Relaxed structures from a DFT study of a vacancy of O at the 180° domain wall on (100) in polar orthorhombic (Pca21) Hf0.5Zr0.5O2

They can include metastable forms and reference structures, such as a clean host or a free molecule. Learned potentials proposed many of the starting structures, and made any amorphous part.

The defect with the wall at one place (Hf32O127Zr32), relaxed in r2SCAN+rVV10:
191
Lattice="5.0629 5.039 0 -5.0629 5.039 0 -0.0854 -0.0874 41.9046" pbc="T T T"
Hf -4.953 4.937 0.155
Hf 0.11 4.937 0.155
O -2.824 5.785 0.582
O 2.24 5.785 0.582
O -1.226 3.43 1.249
O -1.225 8.468 1.249
O 1.291 3.596 1.359
O 1.29 8.635 1.359
O -0.469 0.802 1.918
O -0.469 5.841 1.918
Zr -2.413 4.906 2.439
Zr 2.65 4.906 2.439
Hf 0.076 2.57 2.771
Hf 0.075 7.609 2.771
O -3.096 6.655 3.226
O 1.967 6.655 3.225
O -1.161 3.943 3.849
O 3.901 3.943 3.85
O -3.713 3.93 3.99
O 1.35 3.93 3.99
O -0.586 1.567 4.511
O -0.586 6.606 4.511
Zr -2.443 2.558 5.053
Zr -2.443 7.597 5.053
Hf 0.089 4.898 5.393
Hf 0.089 9.937 5.393
O -3.133 5.874 5.879
O 1.93 5.874 5.878
O -1.169 3.529 6.454
O -1.169 8.567 6.454
O 1.347 3.532 6.62
O 1.347 8.571 6.62
O -0.596 0.861 7.134
O -0.596 5.9 7.135
Zr -2.444 4.906 7.681
Zr 2.619 4.906 7.681
Hf 0.084 2.562 8.015
Hf 0.084 7.601 8.015
O -3.142 6.623 8.513
O 1.921 6.623 8.512
O -1.171 3.928 9.074
O 3.891 3.928 9.074
O -3.718 3.929 9.247
O 1.345 3.929 9.247
O -0.602 1.557 9.758
O -0.602 6.597 9.758
Zr -2.448 2.553 10.308
Zr -2.448 7.591 10.308
Hf 0.082 4.898 10.641
Hf 0.082 9.937 10.641
O -3.147 5.875 11.141
O 1.916 5.875 11.141
O -1.173 3.531 11.697
O -1.174 8.57 11.698
O 1.342 3.53 11.874
O 1.342 8.568 11.874
O -0.607 0.862 12.384
O -0.606 5.901 12.384
Zr -2.451 4.904 12.934
Zr 2.612 4.903 12.934
Hf 0.08 2.559 13.267
Hf 0.079 7.597 13.267
O -3.149 6.62 13.768
O 1.912 6.619 13.768
O -1.176 3.923 14.323
O 3.886 3.923 14.325
O -3.723 3.926 14.5
O 1.34 3.927 14.501
O -0.608 1.552 15.01
O -0.608 6.593 15.013
Zr -2.452 2.549 15.559
Zr -2.454 7.59 15.561
Hf 0.079 4.896 15.896
Hf 0.076 9.933 15.893
O -3.152 5.871 16.393
O 1.914 5.87 16.395
O -1.176 3.529 16.946
O -1.178 8.568 16.952
O 1.34 3.525 17.124
O 1.335 8.56 17.122
O -0.606 0.856 17.642
O -0.605 5.899 17.647
Zr -2.457 4.899 18.182
Zr 2.608 4.9 18.19
Hf 0.083 2.554 18.519
Hf 0.078 7.601 18.522
O -3.14 6.615 19.022
O 1.908 6.622 19.02
O -1.179 3.917 19.565
O 3.883 3.918 19.585
O -3.73 3.934 19.741
O 1.343 3.918 19.742
O -0.603 1.564 20.272
O -0.596 6.594 20.302
Zr -2.456 2.569 20.807
Zr -2.45 7.56 20.831
Hf 0.102 4.892 21.124
Hf 0.054 9.928 21.147
O -3.166 5.842 21.636
O 1.925 5.859 21.613
O -1.192 3.612 22.198
O -1.192 8.56 22.224
O 1.324 3.497 22.343
O 1.312 8.534 22.343
O -0.632 0.871 22.896
Zr -2.498 4.903 23.425
Zr 2.545 4.913 23.426
Hf 0.05 2.577 23.757
Hf 0.034 7.604 23.752
O -3.142 6.663 24.221
O 1.908 6.665 24.231
O -1.232 3.909 24.825
O 3.828 3.911 24.828
O -3.794 3.943 24.942
O 1.284 3.948 24.95
O -0.556 6.618 25.529
O -0.531 1.611 25.577
Zr -2.51 2.55 26.034
Zr 2.548 2.542 26.031
Hf 0.061 4.87 26.36
Hf 0.053 9.916 26.36
O -2.898 5.723 26.738
O 2.178 5.729 26.741
O 1.187 3.322 27.509
O -1.33 3.652 27.497
O 1.185 8.358 27.506
O -1.33 8.681 27.493
O 0.158 0.716 28.227
O 0.16 5.763 28.214
Zr -2.726 4.895 28.646
Zr 2.344 4.892 28.645
Hf -0.167 2.559 28.973
Hf -0.165 7.598 28.974
O -2.138 6.692 29.377
O 2.923 6.693 29.376
O -3.96 3.972 30.065
O 1.103 3.974 30.062
O -1.415 3.921 30.181
O 3.648 3.921 30.18
O 0.468 1.609 30.738
O 0.468 6.645 30.736
Zr -2.704 2.569 31.251
Zr 2.36 2.569 31.251
Hf -0.161 4.904 31.587
Hf 4.902 4.905 31.588
O -2.022 5.87 32.053
O 3.04 5.869 32.053
O 1.1 3.535 32.659
O 1.1 8.574 32.659
O -1.416 3.538 32.809
O -1.416 8.577 32.809
O 0.514 0.861 33.338
O 0.513 5.9 33.338
Zr -2.686 4.913 33.873
Zr 2.377 4.913 33.873
Hf -0.151 2.573 34.211
Hf -0.151 7.612 34.211
O -1.997 6.639 34.696
O 3.066 6.639 34.696
O -3.952 3.939 35.274
O 1.111 3.938 35.274
O -1.405 3.945 35.429
O 3.658 3.945 35.429
O 0.527 1.575 35.966
O 0.527 6.614 35.965
Zr -2.675 2.565 36.496
Zr 2.388 2.564 36.495
Hf -0.139 4.903 36.837
Hf 4.924 4.903 36.837
O -1.99 5.872 37.324
O 3.073 5.872 37.324
O 1.123 3.543 37.9
O 1.123 8.582 37.9
O -1.399 3.519 38.03
O -1.399 8.558 38.03
O 0.501 0.838 38.619
O 0.501 5.877 38.619
Zr -2.643 4.903 39.115
Zr 2.42 4.903 39.115
Hf -0.161 2.572 39.451
Hf -0.16 7.611 39.451
O -2.116 6.706 39.911
O 2.947 6.706 39.911
O -3.858 3.852 40.53
O 1.205 3.852 40.53
O -1.315 4.065 40.63
O 3.748 4.065 40.63
O 0.18 1.659 41.266
O 0.18 6.697 41.266
Zr -2.644 2.523 41.733
Zr 2.419 2.522 41.733

The defect with the wall at one place (Hf32O127Zr32), relaxed in r2SCAN+rVV10:
191
Lattice="5.0629 5.039 0 -5.0629 5.039 0 -0.0854 -0.0874 41.9046" pbc="T T T"
Hf -4.955 4.934 0.156
Hf 0.109 4.934 0.155
O -2.826 5.785 0.582
O 2.239 5.784 0.581
O -1.226 3.43 1.249
O -1.226 8.469 1.249
O 1.29 3.595 1.359
O 1.29 8.633 1.359
O -0.47 0.802 1.919
O -0.47 5.841 1.918
Zr -2.414 4.906 2.439
Zr 2.649 4.907 2.439
Hf 0.075 2.57 2.771
Hf 0.075 7.609 2.771
O -3.096 6.656 3.226
O 1.967 6.656 3.226
O -1.161 3.945 3.849
O 3.901 3.945 3.849
O -3.713 3.931 3.99
O 1.35 3.932 3.99
O -0.586 1.569 4.512
O -0.586 6.607 4.511
Zr -2.443 2.561 5.054
Zr -2.443 7.6 5.054
Hf 0.089 4.901 5.393
Hf 0.089 9.94 5.393
O -3.132 5.877 5.879
O 1.931 5.877 5.879
O -1.168 3.532 6.454
O -1.168 8.571 6.454
O 1.348 3.536 6.62
O 1.348 8.575 6.62
O -0.595 0.865 7.135
O -0.595 5.904 7.135
Zr -2.443 4.91 7.682
Zr 2.62 4.911 7.682
Hf 0.085 2.566 8.016
Hf 0.085 7.605 8.016
O -3.141 6.628 8.513
O 1.922 6.629 8.513
O -1.17 3.934 9.074
O 3.893 3.934 9.074
O -3.716 3.934 9.248
O 1.347 3.934 9.248
O -0.601 1.563 9.759
O -0.601 6.603 9.759
Zr -2.446 2.56 10.309
Zr -2.446 7.599 10.308
Hf 0.084 4.905 10.641
Hf 0.084 9.944 10.642
O -3.145 5.883 11.142
O 1.918 5.883 11.142
O -1.171 3.539 11.698
O -1.171 8.578 11.699
O 1.345 3.538 11.875
O 1.345 8.576 11.875
O -0.604 0.871 12.384
O -0.603 5.91 12.385
Zr -2.448 4.913 12.935
Zr 2.615 4.913 12.935
Hf 0.083 2.568 13.268
Hf 0.083 7.606 13.268
O -3.146 6.63 13.769
O 1.916 6.629 13.769
O -1.171 3.934 14.323
O 3.89 3.933 14.325
O -3.719 3.936 14.501
O 1.344 3.937 14.502
O -0.605 1.562 15.01
O -0.605 6.603 15.013
Zr -2.447 2.561 15.56
Zr -2.449 7.601 15.562
Hf -4.982 4.905 15.894
Hf 0.084 4.908 15.896
O -3.148 5.884 16.395
O 1.918 5.883 16.397
O -1.171 3.542 16.946
O -1.173 8.581 16.952
O 1.346 3.538 17.126
O 1.341 8.573 17.125
O -0.602 0.869 17.641
O -0.602 5.912 17.647
Zr -2.452 4.913 18.184
Zr 2.614 4.914 18.192
Hf 0.088 2.567 18.52
Hf 0.084 7.614 18.523
O -3.138 6.627 19.026
O 1.911 6.633 19.024
O -1.173 3.931 19.565
O 3.89 3.932 19.585
O -3.723 3.946 19.747
O 1.349 3.931 19.748
O -0.603 1.576 20.267
O -0.595 6.606 20.299
Zr -2.448 2.584 20.811
Zr -2.442 7.575 20.836
Hf -5.003 4.907 21.147
Hf 0.105 4.909 21.125
O -3.168 5.864 21.642
O 1.917 5.883 21.621
O -1.185 3.63 22.196
O -1.183 8.578 22.223
O 1.332 3.516 22.355
O 1.323 8.557 22.357
O -0.645 0.901 22.876
Zr -2.49 4.928 23.429
Zr 2.551 4.932 23.429
Hf 0.05 2.592 23.761
Hf 0.039 7.621 23.753
O -3.177 6.657 24.247
O 1.881 6.657 24.256
O -1.216 3.942 24.821
O 3.845 3.947 24.822
O -3.777 3.94 24.979
O 1.298 3.95 24.982
O -0.622 1.59 25.526
O -0.645 6.596 25.47
Zr -2.493 2.575 26.045
Zr 2.567 2.572 26.041
Hf -5.025 4.91 26.38
Hf 0.04 4.905 26.381
O -3.148 5.855 26.848
O 1.908 5.862 26.851
O -1.229 8.598 27.443
O -1.23 3.565 27.451
O 1.284 3.517 27.565
O 1.283 8.557 27.567
O -0.539 0.828 28.205
O -0.54 5.876 28.188
Zr -2.511 4.926 28.657
Zr 2.553 4.927 28.657
Hf 0.068 2.595 28.988
Hf 0.064 7.637 28.987
O -2.887 6.782 29.366
O 2.171 6.782 29.367
O -1.324 3.822 30.119
O 3.738 3.823 30.119
O -3.871 4.151 30.133
O 1.193 4.151 30.131
O 0.172 1.716 30.853
O 0.166 6.753 30.85
Zr -2.718 2.578 31.272
Zr 2.347 2.578 31.273
Hf -0.161 4.912 31.598
Hf 4.903 4.914 31.599
O -2.133 5.817 32.002
O 2.932 5.818 32.002
O 1.11 3.5 32.69
O 1.11 8.539 32.69
O -1.408 3.549 32.804
O -1.407 8.588 32.804
O 0.473 0.824 33.367
O 0.473 5.863 33.365
Zr -2.696 4.901 33.876
Zr 2.368 4.901 33.876
Hf -0.156 2.567 34.213
Hf -0.156 7.606 34.213
O -2.02 6.643 34.676
O 3.044 6.643 34.677
O -3.956 3.935 35.285
O 1.107 3.935 35.285
O -1.409 3.936 35.428
O 3.654 3.936 35.428
O 0.514 1.574 35.972
O 0.514 6.613 35.972
Zr -2.681 2.559 36.495
Zr 2.382 2.559 36.495
Hf -0.142 4.896 36.838
Hf 4.921 4.896 36.838
O -1.999 5.863 37.317
O 3.064 5.863 37.318
O 1.12 3.536 37.904
O 1.12 8.575 37.904
O -1.402 3.513 38.029
O -1.402 8.552 38.029
O 0.494 0.831 38.621
O 0.494 5.87 38.621
Zr -2.646 4.899 39.114
Zr 2.417 4.899 39.114
Hf -0.163 2.568 39.452
Hf -0.163 7.607 39.452
O -2.121 6.703 39.909
O 2.941 6.703 39.909
O -3.86 3.849 40.532
O 1.203 3.849 40.532
O -1.317 4.061 40.629
O 3.746 4.061 40.629
O 0.173 1.656 41.267
O 0.174 6.695 41.267
Zr -2.644 2.521 41.733
Zr 2.418 2.521 41.733
